Relaxed structures from a DFT study of the Ga vacancy at the threading mixed (a+c) dislocation in GaN (P63mc)

They can include metastable forms and reference structures, such as a clean host or a free molecule. Learned potentials proposed many of the starting structures, and made any amorphous part.

The defect in the dipole's cell (Ga335N336, net moment 1 μB), relaxed in r2SCAN:
671
Lattice="19.2073 -19.3712 2.4399 18.9034 19.3712 -3.2153 0 0 10.3674" pbc="T T T"
N 16.958 11.989 -1.865
N 23.344 11.989 -1.776
N 15.478 14.836 -1.82
N 21.727 9.21 -1.748
N 20.175 11.98 -1.748
N 18.726 14.766 -1.664
Ga 13.679 10.16 -1.552
N 21.921 14.76 -1.635
Ga 28.132 7.394 -1.457
N 17.445 17.571 -1.465
Ga 15.303 7.287 -1.376
N 20.621 17.535 -1.446
Ga 16.9 10.114 -1.269
Ga 26.476 10.145 -1.34
Ga 15.34 12.942 -1.321
Ga 23.316 10.154 -1.152
Ga 24.946 12.909 -1.172
Ga 18.565 7.347 -1.122
Ga 24.958 7.419 -1.14
Ga 20.126 10.13 -1.132
Ga 18.576 12.896 -1.127
Ga 21.779 12.905 -1.081
Ga 26.744 4.729 -1.021
Ga 21.786 7.384 -1.05
Ga 17.151 15.699 -1.014
Ga 20.374 4.612 -0.881
Ga 23.579 4.645 -0.886
Ga 20.357 15.672 -0.945
Ga 35.298 1.002 -0.684
Ga 28.638 2.099 -0.706
Ga 19.073 18.455 -0.738
Ga 32.162 1.308 -0.615
Ga 19.158 1.824 -0.6
Ga 22.325 1.867 -0.593
Ga 25.493 1.917 -0.63
N 32.363 4.862 -0.623
Ga 30.331 -0.538 -0.508
Ga 21.07 -0.925 -0.276
Ga 24.233 -0.886 -0.292
Ga 27.378 -0.801 -0.306
Ga 33.947 3.838 -0.254
N 7.06 4.639 -0.294
Ga 12.851 0.542 -0.122
N 10.34 4.574 -0.119
N 8.851 7.392 -0.071
Ga 26.219 -3.632 0.036
Ga 9.876 0.845 0.027
Ga 3.549 0.923 0.03
Ga 6.72 0.915 0.029
N 31.309 -4.397 0.119
N 10.519 10.201 0.096
Ga 29.49 -3.561 0.25
Ga 5.418 3.696 0.244
N 12.115 7.322 0.216
Ga 16.795 -3.795 0.315
Ga 8.638 3.665 0.321
N 13.703 4.412 0.397
Ga 7.195 6.467 0.44
N 13.723 10.173 0.421
N 28.018 7.417 0.489
Ga 11.917 3.577 0.551
Ga 10.421 6.411 0.633
N 15.335 7.277 0.597
N 26.423 10.167 0.604
N 15.376 12.961 0.647
Ga 31.274 -6.296 0.724
N 12.2 -4.768 0.721
N 16.923 10.116 0.697
Ga 15.398 -6.582 0.818
N 18.581 7.326 0.842
N 24.928 7.407 0.809
N 20.126 10.13 0.825
N 23.294 10.16 0.799
N 18.576 12.912 0.833
N 24.901 12.939 0.777
N 10.643 -7.438 0.889
N 17.151 4.503 0.947
N 26.644 4.685 0.916
N 21.784 7.37 0.905
Ga 12.079 9.201 0.863
N 21.755 12.924 0.873
N 17.13 15.722 0.947
N 33.48 -1.664 0.981
N 29.89 4.605 0.97
Ga 13.672 6.286 1.015
Ga 29.647 6.605 0.978
N 20.322 15.701 1.012
N 20.392 4.579 1.079
N 23.563 4.618 1.068
Ga 28.035 9.253 1.089
Ga 13.694 12.05 1.07
Ga 13.844 -4.061 1.178
Ga 33.124 -3.543 1.232
N 28.627 1.971 1.233
Ga 15.28 9.169 1.192
N 19.034 18.491 1.216
N 7.559 -7.402 1.256
Ga 12.275 -6.579 1.33
N 9.223 -4.665 1.27
N 35.325 1.035 1.275
N 32.187 1.335 1.331
N 25.511 1.875 1.332
N 30.291 -0.579 1.432
N 16.024 1.631 1.367
N 19.184 1.78 1.36
N 22.35 1.833 1.364
Ga 16.963 6.4 1.419
Ga 26.531 6.525 1.411
Ga 18.518 9.197 1.417
Ga 24.893 9.246 1.382
Ga 16.936 11.976 1.351
Ga 15.448 14.793 1.391
Ga 10.705 -9.238 1.516
N 6.159 -4.613 1.501
Ga 21.728 9.224 1.481
Ga 20.161 11.975 1.477
Ga 23.345 11.99 1.457
N 11.202 -1.981 1.564
N 27.378 -0.868 1.648
Ga 15.643 3.5 1.617
Ga 28.172 3.773 1.571
Ga 20.208 6.45 1.577
Ga 23.394 6.478 1.569
Ga 18.7 14.743 1.557
Ga 21.901 14.746 1.593
N 8.053 -1.848 1.681
N 14.77 -1.359 1.71
N 17.914 -1.057 1.733
N 21.093 -0.965 1.681
N 24.254 -0.926 1.663
Ga 35.134 -0.85 1.71
N 34.028 3.89 1.678
Ga 9.166 -6.503 1.789
Ga 10.828 -3.818 1.848
N 4.889 -1.833 1.752
N 12.835 0.57 1.808
Ga 18.837 3.652 1.77
Ga 22.026 3.698 1.81
Ga 25.166 3.735 1.764
Ga 17.419 17.534 1.759
Ga 20.593 17.513 1.781
Ga 32.121 -0.591 1.867
N 19.877 -3.75 2.023
N 23.037 -3.714 1.954
N 26.244 -3.682 1.999
N 3.577 0.944 1.985
N 6.746 0.941 1.983
N 9.891 0.884 1.979
Ga 30.3 1.349 1.994
Ga 33.818 2.024 2.046
N 30.686 4.278 2.04
N 19.849 -14.725 2.146
N 23.04 -14.728 2.098
Ga 7.764 -3.707 2.136
Ga 17.683 0.828 2.121
Ga 20.82 0.909 2.105
Ga 23.98 0.947 2.089
Ga 27.147 1.003 2.06
N 21.606 -11.984 2.238
N 24.811 -11.973 2.235
N 23.258 -9.229 2.246
N 21.619 -6.489 2.181
N 24.813 -6.464 2.171
N 29.514 -3.578 2.201
N 5.446 3.721 2.202
N 16.681 -14.663 2.297
N 20.079 -9.249 2.332
N 26.479 -9.203 2.313
N 28.054 -6.408 2.326
N 16.773 -3.877 2.252
Ga 4.628 -3.693 2.253
Ga 14.656 0.579 2.259
N 8.67 3.7 2.284
N 18.441 -11.971 2.375
N 18.469 -6.536 2.358
Ga 19.564 -1.885 2.45
Ga 22.724 -1.843 2.403
Ga 25.884 -1.804 2.406
Ga 29.047 -1.693 2.378
Ga 12.883 -1.403 2.409
Ga 9.702 -1.001 2.383
Ga 6.513 -0.929 2.444
N 7.22 6.487 2.401
Ga 19.58 -18.442 2.488
Ga 16.398 -2.031 2.536
Ga 3.338 -0.923 2.474
N 11.95 3.596 2.509
Ga 32.504 4.729 2.517
N 16.921 -9.251 2.583
N 10.457 6.43 2.6
Ga 21.432 -15.681 2.688
N 15.284 -11.921 2.666
N 31.339 -6.301 2.702
Ga 21.493 -4.626 2.691
Ga 24.67 -4.591 2.675
Ga 11.559 1.7 2.712
Ga 2.023 1.849 2.701
Ga 8.375 1.818 2.716
Ga 5.197 1.851 2.694
Ga 18.252 -15.665 2.771
Ga 23.2 -12.911 2.827
Ga 23.232 -7.377 2.836
N 15.335 -6.55 2.757
Ga 27.927 -4.509 2.806
N 12.115 9.195 2.836
Ga 20.027 -12.922 2.894
Ga 21.681 -10.159 2.913
Ga 24.863 -10.131 2.898
Ga 20.081 -7.414 2.934
Ga 26.438 -7.334 2.899
Ga 18.389 -4.683 2.853
Ga 7.081 4.613 2.927
N 29.508 6.626 2.907
Ga 28.078 -10.118 3.03
N 13.771 -9.224 2.987
N 13.724 -3.771 2.995
N 13.737 6.299 2.994
N 27.961 9.263 3.035
N 13.717 12.061 3.044
Ga 16.882 -12.888 3.085
Ga 18.531 -10.168 3.077
Ga 29.677 -7.28 3.138
Ga 10.349 4.531 3.093
Ga 8.841 7.376 3.145
N 12.149 -11.863 3.188
Ga 16.961 -7.439 3.214
N 33.111 -3.541 3.188
N 15.311 9.168 3.165
N 12.207 -6.517 3.27
Ga 15.316 -4.713 3.321
N 24.858 9.231 3.33
Ga 10.485 10.189 3.307
N 16.957 11.988 3.318
Ga 15.393 -10.147 3.4
Ga 31.355 -4.432 3.352
N 16.989 6.378 3.385
N 26.468 6.486 3.36
Ga 12.077 7.296 3.426
N 18.532 9.191 3.379
N 21.719 9.212 3.435
N 20.173 11.981 3.435
N 23.34 11.994 3.408
N 15.48 14.832 3.363
Ga 13.759 -12.835 3.47
N 10.626 -9.194 3.456
N 15.553 3.522 3.546
N 28.081 3.736 3.479
N 20.195 6.425 3.535
N 23.354 6.446 3.521
N 18.726 14.765 3.52
N 21.92 14.761 3.548
Ga 13.759 4.422 3.641
Ga 29.575 4.869 3.632
Ga 13.678 10.16 3.631
Ga 13.836 -7.434 3.656
N 9.1 -6.456 3.731
N 35.095 -0.819 3.662
N 18.787 3.623 3.728
N 25.095 3.688 3.715
N 20.622 17.534 3.737
N 17.445 17.567 3.718
N 10.731 -3.732 3.784
N 32.063 -0.58 3.802
N 21.97 3.656 3.765
Ga 15.3 7.287 3.808
Ga 28.03 7.503 3.779
Ga 26.449 10.179 3.847
Ga 12.261 -10.09 3.865
Ga 16.898 10.114 3.914
Ga 15.34 12.94 3.863
Ga 12.348 -4.719 3.967
N 23.926 0.897 4.044
N 27.113 0.978 4.018
N 30.311 1.441 3.952
N 33.838 2.08 3.985
Ga 24.922 7.428 4.043
Ga 23.305 10.16 4.033
Ga 24.937 12.922 4.013
Ga 10.704 -7.406 4.135
N 7.696 -3.657 4.082
N 17.634 0.792 4.07
N 20.769 0.862 4.059
Ga 18.559 7.348 4.062
Ga 21.771 7.388 4.134
Ga 20.121 10.132 4.052
Ga 18.575 12.897 4.057
Ga 21.775 12.907 4.103
N 4.578 -3.656 4.204
Ga 33.454 -1.737 4.202
N 14.622 0.555 4.192
Ga 17.099 4.556 4.161
Ga 26.626 4.719 4.206
Ga 17.151 15.697 4.171
Ga 20.355 15.672 4.239
N 28.98 -1.747 4.326
N 12.828 -1.324 4.346
N 9.643 -0.949 4.343
Ga 20.355 4.613 4.304
Ga 23.526 4.649 4.308
N 19.606 -18.417 4.444
N 19.514 -1.936 4.405
N 22.676 -1.891 4.358
N 25.841 -1.85 4.361
N 3.29 -0.884 4.428
N 6.457 -0.883 4.4
Ga 19.073 18.453 4.446
Ga 7.583 -7.392 4.492
Ga 9.252 -4.684 4.513
N 16.396 -2.107 4.487
Ga 35.328 0.975 4.506
Ga 32.226 1.237 4.535
Ga 28.599 2.12 4.498
N 32.442 4.725 4.529
N 21.457 -15.658 4.642
N 21.447 -4.663 4.643
N 24.646 -4.621 4.635
Ga 15.995 1.713 4.589
Ga 19.155 1.823 4.584
N 5.157 1.89 4.649
Ga 22.318 1.864 4.591
Ga 25.476 1.91 4.555
N 18.279 -15.634 4.721
Ga 6.152 -4.624 4.734
Ga 30.317 -0.494 4.712
N 11.498 1.782 4.671
N 1.984 1.886 4.655
N 8.338 1.866 4.673
N 20.03 -12.902 4.844
N 23.213 -12.892 4.782
N 23.216 -7.389 4.791
N 18.316 -4.736 4.798
N 27.922 -4.547 4.776
Ga 11.149 -2.065 4.797
N 21.672 -10.153 4.864
N 24.872 -10.125 4.856
N 20.041 -7.429 4.882
N 26.445 -7.345 4.863
Ga 8.021 -1.879 4.907
Ga 14.74 -1.278 4.948
Ga 21.068 -0.927 4.909
Ga 24.228 -0.892 4.893
Ga 27.366 -0.811 4.885
Ga 34.102 3.802 4.877
N 7.064 4.64 4.889
N 16.874 -12.851 5.028
N 18.504 -10.16 5.022
N 28.103 -10.116 4.996
Ga 4.86 -1.854 4.98
Ga 17.892 -0.994 4.955
N 29.712 -7.294 5.112
Ga 12.851 0.542 5.062
N 10.34 4.575 5.064
N 8.852 7.394 5.113
Ga 18.065 -17.5 5.189
N 16.897 -7.462 5.156
Ga 23.013 -3.681 5.181
Ga 26.216 -3.636 5.222
Ga 9.876 0.844 5.21
Ga 3.554 0.92 5.214
Ga 6.722 0.914 5.212
Ga 23.076 -14.753 5.325
N 15.346 -10.142 5.341
N 15.203 -4.8 5.258
N 31.309 -4.4 5.3
Ga 19.865 -3.711 5.256
N 10.519 10.204 5.28
Ga 19.904 -14.757 5.374
N 13.718 -12.777 5.429
Ga 21.62 -6.465 5.413
Ga 24.798 -6.436 5.397
Ga 29.497 -3.558 5.437
Ga 5.424 3.696 5.427
N 12.115 7.323 5.4
Ga 16.775 -14.698 5.514
Ga 21.637 -11.996 5.47
Ga 24.822 -11.982 5.46
Ga 23.265 -9.22 5.475
Ga 26.467 -9.196 5.535
Ga 28.021 -6.383 5.545
Ga 16.796 -3.794 5.498
Ga 8.64 3.665 5.505
N 29.57 4.833 5.536
Ga 18.494 -11.992 5.61
Ga 20.107 -9.243 5.568
N 13.763 -7.46 5.595
Ga 18.494 -6.509 5.599
N 13.7 4.414 5.579
Ga 7.197 6.467 5.624
N 13.723 10.174 5.605
Ga 11.917 3.578 5.735
N 28.018 7.472 5.717
N 12.192 -10.096 5.802
Ga 16.974 -9.264 5.823
Ga 31.201 4.019 5.787
Ga 10.421 6.412 5.816
N 15.335 7.278 5.781
N 26.42 10.182 5.793
N 15.377 12.961 5.831
Ga 15.372 -11.966 5.903
Ga 31.274 -6.297 5.908
N 12.201 -4.759 5.905
N 16.924 10.116 5.881
Ga 15.399 -6.577 6.001
N 18.581 7.326 6.026
N 24.921 7.413 5.988
Ga 12.079 9.202 6.047
N 20.126 10.131 6.01
N 23.292 10.163 5.984
N 18.575 12.914 6.017
N 24.899 12.946 5.962
N 10.637 -7.418 6.074
N 17.152 4.503 6.132
N 21.784 7.37 6.09
N 21.754 12.926 6.057
N 17.13 15.727 6.133
Ga 13.845 -9.249 6.23
N 33.477 -1.674 6.161
N 26.684 4.683 6.153
Ga 13.672 6.286 6.199
Ga 29.654 6.61 6.169
N 20.322 15.703 6.196
N 20.394 4.58 6.265
N 23.569 4.621 6.26
Ga 28.036 9.286 6.295
Ga 13.695 12.051 6.254
Ga 12.264 -11.879 6.437
N 7.548 -7.379 6.436
Ga 13.846 -4.053 6.363
Ga 33.128 -3.548 6.419
N 28.662 2.077 6.449
Ga 15.28 9.17 6.376
N 19.034 18.496 6.4
Ga 12.275 -6.57 6.514
N 9.222 -4.656 6.454
N 35.347 1.025 6.462
N 32.261 1.28 6.457
N 19.185 1.779 6.543
N 22.353 1.834 6.547
N 25.515 1.877 6.508
Ga 16.936 11.977 6.535
N 30.288 -0.52 6.627
N 16.025 1.63 6.551
Ga 16.963 6.4 6.603
Ga 26.531 6.539 6.589
Ga 18.519 9.197 6.602
Ga 24.893 9.25 6.567
Ga 23.344 11.993 6.641
Ga 15.449 14.794 6.576
Ga 10.686 -9.215 6.697
N 6.156 -4.604 6.684
N 11.201 -1.977 6.748
Ga 21.728 9.224 6.666
Ga 20.16 11.976 6.661
Ga 18.699 14.746 6.741
N 24.254 -0.922 6.847
N 27.382 -0.841 6.831
Ga 15.649 3.498 6.804
Ga 28.344 3.921 6.831
N 34.142 3.868 6.812
Ga 20.209 6.45 6.762
Ga 23.397 6.48 6.758
Ga 21.9 14.748 6.777
N 4.888 -1.831 6.936
N 8.053 -1.844 6.865
N 14.77 -1.36 6.894
N 17.914 -1.057 6.917
N 21.093 -0.965 6.865
Ga 35.131 -0.854 6.894
Ga 25.193 3.737 6.944
Ga 17.419 17.543 6.942
Ga 9.161 -6.491 6.974
Ga 10.828 -3.814 7.033
N 12.836 0.572 6.991
Ga 18.841 3.652 6.955
Ga 22.034 3.698 6.996
Ga 20.592 17.517 6.964
N 18.033 -17.458 7.142
N 23.038 -3.712 7.138
Ga 32.111 -0.597 7.058
N 19.878 -3.75 7.207
N 26.247 -3.669 7.184
N 3.581 0.944 7.169
N 6.747 0.942 7.167
N 9.892 0.885 7.162
Ga 27.184 1.046 7.222
Ga 30.413 1.528 7.238
Ga 33.831 2.027 7.234
N 19.872 -14.723 7.324
N 23.049 -14.727 7.28
Ga 7.761 -3.702 7.32
Ga 17.685 0.827 7.305
Ga 20.823 0.91 7.288
Ga 23.991 0.952 7.272
N 21.613 -11.982 7.421
N 24.814 -11.971 7.419
N 23.261 -9.227 7.429
N 21.621 -6.488 7.365
N 24.816 -6.459 7.355
N 16.774 -3.878 7.435
Ga 4.625 -3.689 7.437
N 29.518 -3.562 7.382
Ga 14.657 0.579 7.442
N 5.452 3.721 7.386
N 16.748 -14.652 7.454
N 20.083 -9.247 7.515
N 26.481 -9.2 7.497
N 18.47 -6.537 7.542
N 28.056 -6.4 7.51
Ga 29.055 -1.664 7.549
N 8.672 3.7 7.468
N 18.454 -11.969 7.556
Ga 19.564 -1.885 7.634
Ga 22.727 -1.841 7.587
Ga 25.892 -1.787 7.589
Ga 12.882 -1.4 7.593
Ga 9.701 -0.999 7.567
Ga 6.512 -0.927 7.628
N 31.177 3.62 7.586
N 7.222 6.487 7.585
Ga 19.592 -18.449 7.672
Ga 16.398 -2.032 7.721
Ga 3.337 -0.922 7.657
N 11.951 3.596 7.694
N 15.309 -11.941 7.845
N 16.924 -9.256 7.766
N 10.459 6.43 7.784
Ga 21.448 -15.683 7.871
N 15.338 -6.551 7.94
N 31.34 -6.298 7.886
Ga 21.495 -4.625 7.874
Ga 24.674 -4.584 7.858
Ga 11.56 1.701 7.896
Ga 2.027 1.848 7.885
Ga 8.376 1.819 7.9
Ga 5.198 1.852 7.878
Ga 32.738 4.708 7.872
Ga 18.295 -15.671 7.95
Ga 23.205 -12.91 8.01
Ga 23.234 -7.374 8.02
Ga 18.389 -4.684 8.037
Ga 27.932 -4.497 7.988
N 12.117 9.195 8.02
Ga 20.039 -12.922 8.077
Ga 21.685 -10.157 8.096
Ga 24.865 -10.129 8.082
Ga 20.084 -7.413 8.118
Ga 26.44 -7.33 8.082
Ga 7.083 4.613 8.111
N 29.642 6.413 8.12
Ga 28.078 -10.116 8.213
N 13.783 -9.226 8.17
N 13.727 -3.771 8.182
N 13.74 6.298 8.178
N 27.999 9.205 8.234
N 13.718 12.062 8.228
Ga 16.913 -12.89 8.277
Ga 18.539 -10.167 8.26
Ga 29.677 -7.276 8.322
Ga 10.35 4.531 8.277
Ga 8.842 7.376 8.329
N 15.313 9.168 8.349
N 12.185 -11.872 8.37
Ga 16.963 -7.442 8.397
N 33.115 -3.54 8.374
N 12.213 -6.517 8.453
Ga 15.318 -4.715 8.505
Ga 31.358 -4.427 8.537
N 26.499 6.484 8.525
N 24.871 9.222 8.513
Ga 10.486 10.19 8.491
Ga 13.799 -12.833 8.632
Ga 15.4 -10.153 8.583
N 10.637 -9.195 8.637
N 16.994 6.378 8.57
Ga 12.078 7.295 8.61
N 18.536 9.191 8.563
N 15.559 3.522 8.732
N 20.206 6.425 8.72
N 23.379 6.446 8.709
Ga 13.841 -7.436 8.84
N 35.099 -0.807 8.847
N 28.409 3.882 8.831
Ga 13.763 4.422 8.826
N 9.104 -6.456 8.917
N 18.8 3.625 8.913
N 25.182 3.696 8.891
Ga 12.274 -10.094 9.043
N 10.734 -3.732 8.969
N 32.087 -0.566 8.996
N 22.003 3.662 8.951
Ga 30.237 4.627 9.01
Ga 12.35 -4.719 9.15
N 20.775 0.867 9.242
N 23.937 0.908 9.229
N 27.122 1.004 9.18
N 30.288 1.329 9.166
N 33.793 2.105 9.186
Ga 10.711 -7.406 9.317
N 7.697 -3.656 9.266
N 17.637 0.793 9.254
Ga 17.107 4.556 9.345
N 4.577 -3.653 9.389
Ga 33.465 -1.726 9.384
N 14.623 0.555 9.375
N 22.68 -1.886 9.541
N 25.847 -1.838 9.543
N 28.972 -1.771 9.506
N 12.829 -1.323 9.529
N 9.643 -0.949 9.527
N 19.617 -18.421 9.628
N 19.516 -1.934 9.588
N 3.289 -0.882 9.612
N 6.457 -0.882 9.584
Ga 7.581 -7.382 9.68
Ga 9.253 -4.683 9.697
N 16.396 -2.107 9.671
N 21.472 -15.659 9.826
N 21.448 -4.661 9.827
N 24.647 -4.616 9.818
Ga 15.997 1.712 9.773
N 1.977 1.888 9.839
N 5.154 1.89 9.833
N 18.322 -15.641 9.902
Ga 6.151 -4.62 9.92
N 11.498 1.782 9.855
N 8.337 1.866 9.857
N 20.041 -12.901 10.027
N 23.218 -12.892 9.965
N 21.675 -10.151 10.047
N 24.873 -10.124 10.04
N 23.217 -7.387 9.974
N 26.445 -7.346 10.046
N 18.316 -4.735 9.982
N 27.92 -4.552 9.959
Ga 11.149 -2.065 9.981
N 20.043 -7.428 10.065
Ga 8.021 -1.878 10.091
Ga 14.74 -1.278 10.132
Ga 17.893 -0.995 10.139
N 16.899 -12.858 10.219
N 18.51 -10.159 10.205
N 28.104 -10.115 10.18
Ga 4.859 -1.851 10.164
N 16.899 -7.464 10.339
N 29.713 -7.293 10.296
Ga 18.075 -17.503 10.372
N 15.203 -4.805 10.442
Ga 19.866 -3.71 10.439
Ga 23.015 -3.678 10.365
Ga 23.083 -14.753 10.51
N 15.354 -10.149 10.522
Ga 19.924 -14.756 10.562
N 13.764 -12.825 10.561
Ga 24.824 -11.981 10.644
Ga 21.621 -6.463 10.597
Ga 24.799 -6.434 10.58
Ga 16.829 -14.707 10.715
Ga 21.643 -11.994 10.654
Ga 23.267 -9.218 10.659
Ga 26.467 -9.196 10.718
Ga 28.02 -6.385 10.728
Ga 18.508 -11.988 10.798
Ga 20.11 -9.241 10.752
N 13.764 -7.47 10.78
Ga 18.494 -6.508 10.782
N 12.207 -10.132 10.982
Ga 16.978 -9.265 11.007
Ga 15.385 -11.971 11.088
Ga 13.849 -9.262 11.414
Ga 12.304 -11.927 11.6
N 18.018 -17.453 12.326
